Relaxed surfaces of SrRh6Ge4 (P-6m2)

Miller indices refer to the conventional cell with roughly a = 7.2 Å, c = 3.9 Å. A slab's termination, or an adsorbate's site, needn't be the most stable one. Unless it was free, the lattice is the bulk crystal's, which may come from another functional.

A (20-21) slab (20 Ge, 30 Rh and 5 Sr atoms), relaxed in r2SCAN with the first 14 atoms held:
55
Lattice="7.1849 0 0 3.5924 9.9281 0 0 0 26.6287" pbc="T T F"
Ge 3.592 6.864 11.656
Ge 7.185 8.628 12.549
Rh 7.185 6.098 12.608
Rh 3.592 3.275 13.032
Rh 2.179 0.719 13.125
Rh 5.006 0.719 13.125
Sr 7.185 3.014 13.357
Rh 5.028 7.848 13.519
Rh 9.342 7.848 13.519
Ge 2.151 5.3 13.601
Ge 5.034 5.3 13.601
Ge 3.592 9.879 14.08
Ge 3.592 1.714 14.973
Rh 7.185 9.113 15.032
Ge 7.185 2.618 7.826
Rh 7.185 0.16 7.947
Sr 3.592 6.903 8.216
Rh 7.185 7.257 8.323
Rh 5.81 4.634 8.367
Rh 8.56 4.634 8.367
Ge 5.796 9.289 8.68
Ge 8.574 9.289 8.68
Rh 2.145 1.857 8.838
Rh 5.04 1.857 8.838
Ge 3.592 3.864 9.081
Ge 7.185 5.641 10.166
Rh 7.185 3.134 10.269
Rh 3.592 0.238 10.636
Rh 5.739 7.651 10.668
Rh 8.631 7.651 10.668
Sr 7.185 0.002 10.916
Rh 2.172 4.838 11.105
Rh 5.012 4.838 11.105
Ge 2.156 2.298 11.213
Ge 5.029 2.298 11.213
Rh 2.201 3.746 15.534
Rh 4.984 3.746 15.534
Rh 3.592 6.285 15.451
Sr 7.185 6.044 15.753
Rh 1.445 0.913 15.912
Rh 5.739 0.913 15.912
Ge 5.069 8.32 16.057
Ge 9.3 8.32 16.057
Ge 7.185 2.941 16.422
Rh 3.592 2.196 17.476
Ge 3.592 4.768 17.487
Rh 3.592 9.303 17.856
Rh 5.02 6.783 17.96
Rh 9.35 6.783 17.96
Rh 5.784 3.939 18.184
Rh 8.586 3.939 18.184
Ge 1.387 1.482 18.353
Ge 5.797 1.482 18.353
Sr 7.185 9.085 18.427
Ge 7.185 5.847 18.803

A (10-10) slab (16 Ge, 24 Rh and 4 Sr atoms), relaxed in r2SCAN with the first 14 atoms held:
44
Lattice="7.1849 0 0 0 7.7363 0 0 0 27.8445" pbc="T T F"
Ge 1.441 1.934 12.68
Ge 5.743 1.934 12.68
Ge 1.441 5.802 12.68
Ge 5.743 5.802 12.68
Rh 0 0 13.506
Rh 0 3.868 13.506
Sr 3.592 0 13.922
Sr 3.592 3.868 13.922
Rh 1.413 1.934 15.18
Rh 5.772 1.934 15.18
Rh 1.413 5.802 15.18
Rh 5.772 5.802 15.18
Ge 0 0 15.996
Ge 0 3.868 15.996
Sr 0 0 7.81
Rh 2.162 1.91 9.051
Rh 5.022 1.91 9.051
Rh 2.162 5.827 9.051
Rh 5.022 5.827 9.051
Ge 3.592 0 9.634
Ge 3.592 3.868 9.652
Ge 0 2.018 10.135
Ge 0 5.718 10.135
Rh 1.431 0 11.033
Rh 5.753 0 11.033
Rh 1.465 3.868 11.048
Rh 5.72 3.868 11.048
Rh 3.592 1.918 11.4
Rh 3.592 5.818 11.4
Ge 3.592 1.942 16.411
Ge 3.592 5.794 16.411
Rh 2.149 0 17.199
Rh 5.036 0 17.199
Rh 2.144 3.868 17.218
Rh 5.04 3.868 17.218
Rh 0 1.927 17.69
Rh 0 5.81 17.69
Ge 2.143 1.89 18.897
Ge 5.041 1.89 18.897
Ge 2.143 5.846 18.897
Ge 5.041 5.846 18.897
Rh 3.592 0 19.592
Rh 3.592 3.868 19.584
Sr 0 3.868 20.109

A (10-11) slab (16 Ge, 24 Rh and 4 Sr atoms), relaxed in r2SCAN with the first 16 atoms held:
44
Lattice="7.1849 0 0 3.5924 7.3266 0 0 0 28.2264" pbc="T T F"
Ge 7.185 5.565 11.766
Rh 5.028 4.508 12.423
Rh 9.342 4.508 12.423
Rh 5.772 7.279 12.978
Rh 8.598 7.279 12.978
Ge 3.592 6.238 13.625
Rh 3.592 2.396 13.736
Sr 7.185 2.042 13.956
Rh 7.185 5.2 14.27
Ge 2.151 4.118 14.943
Ge 5.034 4.118 14.943
Ge 3.592 0.281 15.051
Rh 5.028 6.55 15.709
Rh 9.342 6.55 15.709
Rh 2.179 1.995 16.263
Rh 5.006 1.995 16.263
Rh 7.185 1.075 7.91
Ge 2.123 0.105 8.465
Ge 5.062 0.105 8.465
Ge 7.185 3.419 8.562
Rh 2.136 2.439 9.31
Rh 5.049 2.439 9.31
Rh 5.781 5.248 9.607
Rh 8.589 5.248 9.607
Ge 3.592 4.245 10.163
Rh 3.592 0.311 10.458
Sr 3.592 7.303 10.719
Rh 7.185 3.188 11.044
Ge 2.162 2.086 11.697
Ge 5.022 2.086 11.697
Ge 7.185 0.958 16.88
Rh 3.592 4.394 16.978
Sr 7.185 4.094 17.219
Rh 7.185 7.276 17.598
Ge 5.086 6.13 18.189
Ge 9.284 6.13 18.189
Ge 3.592 2.335 18.443
Rh 1.395 1.288 18.931
Rh 5.79 1.288 18.931
Rh 2.141 4.068 19.53
Rh 5.044 4.068 19.53
Rh 3.592 6.393 20.015
Ge 7.185 2.985 20.082
Sr 7.185 6.477 20.568

A (21-31) slab (24 Ge, 36 Rh and 6 Sr atoms), relaxed in r2SCAN with the first 24 atoms held:
66
Lattice="8.16 0 0 0.5042 10.546 0 0 0 27.4561" pbc="T T F"
Ge 2.811 1.284 11.718
Rh 1.506 7.595 11.719
Sr 0 0 12.318
Rh 8.095 5.288 12.586
Ge 7.183 2.931 12.921
Rh 5.829 9.263 12.938
Rh 4.997 1.621 12.986
Ge 3.667 7.947 12.987
Rh 2.751 5.61 13.3
Ge 7.747 7.706 13.318
Rh 5.566 6.387 13.389
Ge 4.645 4.034 13.727
Rh 3.34 10.345 13.729
Sr 1.834 2.75 14.327
Rh 1.768 8.038 14.596
Rh 7.158 1.467 14.948
Ge 0.856 5.681 14.931
Ge 4.997 0.151 14.997
Rh 6.83 4.37 14.996
Rh 4.584 8.359 15.31
Ge 1.421 10.456 15.328
Rh 7.4 9.137 15.399
Rh 4.669 2.549 15.738
Ge 6.478 6.784 15.737
Rh 5.974 1.974 7.94
Sr 4.952 4.944 8.223
Rh 5.083 10.325 8.773
Ge 8.175 2.493 8.934
Ge 3.872 8.147 8.932
Rh 2.138 3.817 8.982
Rh 1.878 6.694 9.071
Ge 3.949 2.181 9.198
Rh 7.267 0.144 9.345
Rh 1.856 0.906 9.502
Ge 1.495 9.122 9.648
Rh 7.836 4.827 9.751
Sr 6.873 7.776 10.149
Rh 6.251 2.564 10.614
Rh 4.02 6.525 10.864
Ge 5.389 0.185 10.972
Ge 1.846 5.2 11.005
Rh 3.676 9.429 11.037
Rh 0.909 2.873 11.314
Ge 5.898 4.975 11.277
Rh 3.729 3.615 11.377
Sr 3.654 5.506 16.323
Rh 3.109 0.203 16.567
Rh 0.787 4.225 16.911
Ge 6.817 2.896 16.991
Rh 0.471 7.155 17.035
Ge 2.737 8.398 16.959
Rh 0.571 1.332 17.334
Ge 2.742 2.614 17.278
Rh 5.937 0.525 17.361
Ge 8.365 9.589 17.739
Rh 6.469 5.353 17.821
Rh 4.919 3.019 18.539
Sr 5.58 8.243 18.587
Ge 4.018 0.75 18.874
Rh 2.659 6.927 18.917
Rh 2.43 9.911 18.934
Ge 0.524 5.583 18.969
Rh 7.725 3.268 19.23
Rh 2.364 4.005 19.221
Ge 4.445 5.279 19.308
Ge 1.412 1.751 19.628

A (30-31) slab (24 Ge, 36 Rh and 6 Sr atoms), relaxed in r2SCAN with the first 26 atoms held:
66
Lattice="7.1849 0 0 3.5924 13.1674 0 0 0 26.1869" pbc="T T F"
Ge 5.034 9.109 11.175
Ge 9.336 9.109 11.175
Ge 3.592 2.429 11.356
Sr 7.185 6.818 11.356
Rh 2.179 4.519 11.551
Rh 5.006 4.519 11.551
Rh 7.185 13.121 11.88
Rh 1.436 1.841 12.453
Rh 5.749 1.841 12.453
Ge 7.185 3.94 12.631
Rh 3.592 10.424 12.817
Ge 5.034 12.518 13.003
Ge 9.336 12.518 13.003
Ge 3.592 5.838 13.184
Sr 7.185 10.227 13.184
Rh 2.179 7.928 13.379
Rh 5.006 7.928 13.379
Rh 3.592 3.362 13.708
Rh 1.436 5.25 14.281
Rh 5.749 5.25 14.281
Ge 7.185 7.349 14.459
Rh 7.185 0.665 14.645
Ge 1.441 2.76 14.831
Ge 5.743 2.76 14.831
Sr 3.592 0.469 15.012
Ge 3.592 9.247 15.012
Sr 3.592 13.005 7.726
Ge 7.185 8.727 7.819
Rh 5.795 10.801 8.01
Rh 8.574 10.801 8.01
Rh 7.185 6.355 8.388
Ge 3.592 10.19 8.847
Rh 5.052 8.199 8.943
Rh 9.317 8.199 8.943
Rh 3.593 3.676 9.27
Ge 2.216 5.745 9.279
Ge 4.969 5.745 9.279
Sr 7.185 3.409 9.392
Ge 7.185 12.301 9.413
Rh 2.18 1.134 9.726
Rh 5.005 1.134 9.725
Rh 7.185 9.778 10.122
Rh 5.028 11.6 10.622
Rh 9.341 11.6 10.622
Ge 7.185 0.54 10.769
Rh 3.592 6.998 11.038
Rh 4.988 11.353 15.178
Rh 9.382 11.353 15.178
Rh 3.592 6.739 15.589
Rh 5.74 8.645 16.032
Rh 8.63 8.645 16.032
Ge 7.185 10.704 16.232
Rh 7.185 4.051 16.435
Ge 5.752 6.208 16.653
Ge 8.618 6.208 16.653
Ge 3.593 12.679 16.931
Rh 1.427 1.581 17.003
Rh 5.758 1.581 17.003
Sr 3.593 3.895 17.052
Rh 3.592 10.164 17.352
Rh 5.781 11.988 17.763
Rh 8.589 11.987 17.764
Ge 3.593 0.804 18.038
Rh 7.185 7.632 18.174
Ge 5.703 9.582 18.375
Ge 8.667 9.582 18.375

A (21-31) slab (24 Ge, 36 Rh and 6 Sr atoms), relaxed in r2SCAN with the first 25 atoms held:
66
Lattice="8.16 0 0 0.5042 10.546 0 0 0 26.8588" pbc="T T F"
Rh 4.669 2.549 11.121
Ge 6.478 6.784 11.119
Sr 3.667 5.5 11.719
Rh 3.098 0.242 11.988
Rh 0.832 4.217 12.34
Ge 2.69 8.431 12.323
Ge 6.83 2.901 12.389
Rh 0.504 7.12 12.388
Rh 5.914 0.563 12.702
Ge 2.751 2.659 12.72
Rh 0.569 1.341 12.791
Rh 6.503 5.298 13.13
Ge 8.312 9.534 13.129
Sr 5.501 8.25 13.729
Rh 4.932 2.992 13.997
Ge 4.02 0.635 14.332
Rh 2.665 6.967 14.349
Ge 0.504 5.651 14.398
Rh 2.338 9.87 14.397
Rh 7.747 3.313 14.711
Ge 4.584 5.409 14.729
Rh 2.403 4.091 14.801
Ge 1.481 1.738 15.139
Rh 8.337 8.048 15.14
Sr 6.83 0.454 15.738
Sr 8.567 10.412 7.702
Rh 8.222 5.246 8.222
Ge 7.03 3.061 8.334
Ge 3.686 7.938 8.422
Rh 5.827 9.256 8.402
Rh 5.017 1.63 8.48
Rh 2.727 5.644 8.703
Ge 7.641 7.605 8.692
Rh 5.517 6.38 8.923
Ge 4.647 4.076 9.022
Rh 3.359 10.303 9.131
Sr 1.884 2.705 9.564
Rh 1.717 8.062 9.928
Rh 7.184 1.467 10.274
Ge 5.007 0.146 10.408
Rh 6.844 4.365 10.434
Ge 0.927 5.682 10.387
Rh 4.562 8.367 10.734
Ge 1.421 10.468 10.675
Rh 7.401 9.132 10.796
Rh 6.764 5.711 15.968
Rh 4.454 9.714 16.333
Rh 3.667 2.065 16.375
Ge 5.897 3.373 16.358
Ge 2.321 8.398 16.404
Rh 4.215 6.802 16.744
Ge 6.388 8.116 16.683
Rh 1.408 6.038 16.754
Rh 1.482 0.302 17.207
Ge 3.281 4.537 17.19
Rh 0.413 8.498 17.947
Sr 0.553 3.206 18.057
Rh 5.885 1.87 18.316
Ge 7.635 6.253 18.267
Ge 3.65 0.569 18.448
Rh 5.565 4.822 18.379
Rh 3.218 8.76 18.647
Rh 6.01 9.514 18.634
Ge 7.627 0.197 18.699
Rh 3.589 2.992 18.966
Ge 5.052 7.235 19.04

A (11-20) slab (12 Ge, 18 Rh and 3 Sr atoms), relaxed in r2SCAN:
33
Lattice="3.8682 0 0 0 12.4445 0 0 0 25.4676" pbc="T T F"
Ge 1.934 5.007 7.677
Rh 0 3.404 7.848
Rh 1.934 7.391 7.823
Ge 0 8.352 9.014
Sr 0 12.363 8.994
Ge 1.934 2.518 9.159
Rh 0 5.829 9.231
Rh 1.934 9.903 9.233
Rh 0 3.308 10.617
Ge 1.934 4.992 10.606
Rh 1.934 7.5 10.555
Rh 1.934 1.245 11.278
Rh 0 9.541 11.288
Ge 1.934 11.219 11.282
Ge 0 2.04 12.734
Rh 1.934 3.678 12.734
Sr 0 6.233 12.734
Ge 1.934 8.673 12.734
Rh 0 12.012 12.734
Rh 1.934 1.245 14.19
Rh 0 9.541 14.179
Ge 1.934 11.219 14.186
Rh 0 3.308 14.851
Ge 1.934 4.992 14.861
Rh 1.934 7.5 14.912
Rh 0 5.829 16.237
Rh 1.934 9.903 16.235
Ge 1.934 2.518 16.309
Ge 0 8.352 16.453
Sr 0 12.363 16.473
Rh 0 3.404 17.619
Rh 1.934 7.391 17.644
Ge 1.934 5.007 17.79

A (11-21) slab (16 Ge, 24 Rh and 4 Sr atoms), relaxed in r2SCAN with the first 19 atoms held:
44
Lattice="8.16 0 0 -1.3295 8.0509 0 0 0 25.1578" pbc="T T F"
Sr 0 0 10.613
Rh 3.733 3.756 10.613
Ge 1.834 5.367 10.613
Ge 5.914 5.051 10.873
Rh 3.995 6.653 10.893
Rh 4.997 1.402 11.665
Ge 7.183 2.688 11.929
Rh 1.506 7.504 11.929
Rh -0.065 5.054 12.193
Ge 4.645 3.555 12.985
Rh 2.751 5.187 12.965
Sr 1.834 2.161 13.245
Rh 5.566 5.918 13.245
Ge 3.667 7.529 13.245
Rh 7.158 0.764 13.526
Ge -0.413 7.212 13.505
Rh 6.83 3.564 14.297
Rh 4.669 1.614 14.561
Ge 0.856 4.849 14.561
Rh 7.357 0.801 7.835
Sr 4.945 5.821 7.828
Ge -0.221 7.338 7.781
Ge 0.027 3.137 8.04
Rh 1.914 1.568 8.191
Ge 3.972 2.834 8.315
Rh 2.144 4.472 8.324
Rh 1.867 7.253 9.048
Ge 5.338 0.494 9.248
Rh -0.36 5.328 9.206
Rh 6.197 2.886 9.483
Ge 2.848 1.38 10.404
Rh 0.896 3.044 10.375
Rh 1.767 7.209 14.768
Rh 4.551 7.342 15.644
Ge 6.444 5.787 15.736
Rh 0.578 0.025 15.753
Ge 6.87 1.597 15.912
Rh 0.815 2.928 16.132
Sr 3.687 4.327 16.138
Ge 2.651 1.334 16.157
Rh 0.564 5.621 16.781
Rh 6.608 3.755 17.032
Ge 2.504 7.19 17.114
Rh 4.811 1.387 17.247
